Relaxed structures from a DFT study of Cl on O's site in amorphous In-Ga-Zn oxide (In:Ga:Zn = 2:3:1)

They can include metastable forms and reference structures, such as a clean host or a free molecule. Learned potentials proposed many of the starting structures, and made any amorphous part.

A periodic cell (ClGa36In24O101Zn12, charge -1), relaxed in HSE06:
174
Lattice="12.9819 0 0 0 12.9819 0 0 0 12.9819" pbc="T T T"
In 10.585 0.077 0.019
O 0.344 9.498 0.029
Ga 8.706 4.712 0.265
Ga 2.843 3.199 0.627
O 3.588 9.018 0.748
O 7.191 3.791 0.845
O 1.988 11.772 0.792
O 7.022 10.824 0.868
O 6.625 7.885 0.982
In 11.438 9.053 0.962
Ga 8.841 10.603 0.954
In 1.184 0.706 1.133
O 12.98 2.464 1.123
O 11.831 7.037 1.167
O 4.436 4.07 1.26
O 10.125 4.169 1.307
Ga 3.524 5.722 1.295
In 6.764 12.873 1.291
O 1.944 4.742 1.366
Ga 0.502 6.089 1.414
O 9.353 8.837 1.368
Zn 1.656 9.13 1.488
In 3.861 11.03 1.454
Ga 5.023 8.304 1.775
O 10.324 1.084 1.924
O 2.802 1.865 1.989
O 1.606 7.352 2.122
O 4.845 12.691 2.141
Ga 5.963 3.881 2.22
Ga 8.024 7.803 2.174
Ga 9.833 2.785 2.473
O 4.353 6.776 2.532
O 9.664 11.249 2.544
O 8.528 6.078 2.567
In 10.657 6.067 2.6
Ga 12.776 3.333 2.68
O 12.583 5.141 2.734
O 12.686 9.912 2.803
O 5.043 9.778 2.857
O 7.908 0.398 3.016
Ga 4.197 1.198 2.976
O 0.795 0.037 3.137
O 5.692 2.275 3.137
O 2.534 10.404 3.154
Ga 9.702 12.915 3.246
O 8.316 3.122 3.493
Ga 0.915 11.207 3.469
O 6.181 5.013 3.631
O 11.224 3.02 3.697
O 7.915 8.788 3.7
O 10.81 7.86 3.859
Zn 9.47 9.88 3.888
O 0.983 2.915 4.027
Zn 1.752 7.136 3.982
Ga 7.143 1.645 4.144
Ga 8.013 4.907 4.125
Ga 1.504 1.208 4.404
Ga 12.163 9.018 4.394
Ga 3.972 9.824 4.377
O 2.563 5.46 4.509
O 3.339 1.009 4.605
O 9.875 5.352 4.635
In 4.566 6.216 4.572
O 5.967 0.246 4.867
O 10.445 0.154 4.912
O 3.385 8.12 4.859
Ga 11.118 4.095 5.218
Ga 1.338 4.324 5.2
O 0.508 8.061 5.17
O 10.904 10.156 5.237
O 0.564 11.111 5.292
O 6.248 7.332 5.368
Ga 7.181 8.925 5.386
Zn 10.064 7.162 5.522
O 5.588 10.114 5.503
O 8.084 10.727 5.54
O 12.655 4.997 5.696
Ga 6.601 11.75 5.714
Zn 11.847 11.976 5.681
O 7.719 1.929 5.923
O 0.812 0.622 5.995
O 7.513 4.74 5.989
O 3.078 10.647 6.057
In 4.657 0.978 6.347
In 2.102 8.612 6.449
In 9.529 1.203 6.543
O 8.715 8.334 6.487
Ga 1.809 12.028 6.499
O 10.542 3.057 6.58
O 2.067 3.435 6.628
O 4.78 5.487 6.607
Ga 6.525 6.122 6.695
In 9.662 10.396 6.982
Ga 7.112 3.257 7.091
O 1.814 6.481 7.348
O 10.776 6.991 7.319
O 5.768 12.251 7.321
O 3.009 0.4 7.418
O 5.388 2.581 7.419
In 4.68 10.284 7.51
O 9.276 12.369 7.504
In 12.688 6.24 7.572
In 1.223 1.883 7.725
In 3.172 4.904 7.722
O 11.653 11.289 7.712
O 3.734 8.472 8.018
O 0.845 8.991 8.035
O 12.231 1.444 8.237
Ga 9.201 7.57 8.249
Ga 11.226 3.028 8.334
O 7.203 6.704 8.259
O 6.361 9.353 8.33
O 1.346 11.794 8.29
O 12.593 4.402 8.542
Ga 0.092 10.519 8.614
O 9.737 1.684 8.743
O 7.766 3.659 8.698
O 9.443 9.426 8.892
In 10.854 12.908 8.877
O 3.018 3.559 9.232
In 2.191 7.595 9.193
O 4.052 11.307 9.231
Zn 4.777 2.68 9.307
Zn 5.71 12.543 9.265
Ga 2.711 12.79 9.275
In 5.477 7.738 9.354
O 0.216 6.934 9.631
Zn 7.599 9.97 9.58
O 1.678 1.34 9.684
O 3.841 6.268 9.693
O 10.555 3.825 9.862
In 7.648 5.267 9.914
O 9.273 6.676 9.863
O 4.458 0.852 10.029
Ga 9.336 2.565 10.443
Ga 12.109 4.852 10.366
O 12.526 10.385 10.411
O 6.97 11.672 10.421
O 9.925 12.082 10.563
O 7.79 1.493 10.737
Ga 1.971 2.88 10.727
O 5.591 3.922 10.663
Ga 3.63 10.465 10.843
O 6.393 6.612 10.895
O 2.314 8.986 10.861
In 10.154 9.993 10.935
O 5.009 9.143 11.004
O 2.369 11.931 10.987
O 0.261 3.538 11.14
Ga 8.256 12.775 11.111
Ga 4.288 5.168 11.186
In 0.105 8.389 11.155
Ga 10.453 6.477 11.34
O 8.095 9.405 11.448
O 8.4 3.953 11.516
O 11.057 8.273 11.669
O 10.5 1.778 11.79
O 3.066 3.924 11.85
In 3.962 0.389 12.041
In 6.657 2.761 12.017
Zn 3.671 8.053 12.041
Zn 6.343 10.382 12.039
Zn 7.515 7.608 12.135
In 0.702 11.369 12.079
Cl 1.142 6.376 12.196
Zn 12.176 2.501 12.317
O 4.566 11.386 12.35
O 2.347 1.642 12.442
O 4.145 6.337 12.64
O 9.037 6.399 12.63
O 12.63 0.016 12.751
O 5.715 1.18 12.931
O 10.49 10.798 12.963
O 8.51 12.723 12.956
